Relaxed surfaces of MnTeHg (P4/nmm)

Miller indices refer to the conventional cell with roughly a = 4.3 Å, c = 8.9 Å. A slab's termination, or an adsorbate's site, needn't be the most stable one. Unless it was free, the lattice is the bulk crystal's, which may come from another functional.

A (001) slab (4 Hg, 4 Mn and 4 Te atoms), relaxed in r2SCAN+rVV10 with the first 5 atoms held:
12
Lattice="4.2763 0 0 0 4.2763 0 0 0 30.9579" pbc="T T F"
Hg 2.138 0 12.98
Hg 0 2.138 14.227
Te 2.138 0 16.731
Mn 0 0 18.399
Mn 2.138 2.138 18.399
Te 2.138 0 7.158
Mn 0 0 8.825
Mn 2.138 2.138 8.825
Te 0 2.138 10.494
Te 0 2.138 20.068
Hg 2.138 0 22.606
Hg 0 2.138 23.804

A (001) slab (4 Hg, 4 Mn and 4 Te atoms), relaxed in r2SCAN+rVV10:
12
Lattice="4.2763 0 0 0 4.2763 0 0 0 32.2149" pbc="T T F"
Hg 0 2.138 7.277
Te 2.138 0 9.645
Mn 0 0 11.314
Mn 2.138 2.138 11.314
Te 0 2.138 12.981
Hg 2.138 0 15.485
Hg 0 2.138 16.73
Te 2.138 0 19.233
Mn 0 0 20.9
Mn 2.138 2.138 20.901
Te 0 2.138 22.57
Hg 2.138 0 24.938

A (103) slab (8 Hg, 8 Mn and 8 Te atoms), relaxed in r2SCAN+rVV10:
24
Lattice="4.2763 0 0 0 16.0177 0 0 0 24.2407" pbc="T T F"
Hg 0 13.933 7.399
Te 0 6.454 7.462
Mn 0 9.128 7.586
Te 2.138 10.289 8.535
Mn 2.138 7.564 8.778
Hg 2.138 15.261 9.574
Mn 0 5.699 10.076
Te 0 2.973 10.15
Hg 0 12.896 10.312
Te 2.138 6.743 11.384
Mn 2.138 4.025 11.458
Hg 0 9.969 11.696
Hg 2.138 12.396 12.556
Mn 0 2.323 12.795
Te 0 15.622 12.869
Hg 2.138 9.47 13.94
Te 2.138 3.375 14.103
Mn 2.138 0.649 14.176
Hg 0 7.105 14.679
Mn 0 14.801 15.475
Te 0 12.077 15.718
Mn 2.138 13.238 16.666
Te 2.138 15.912 16.791
Hg 2.138 8.433 16.854
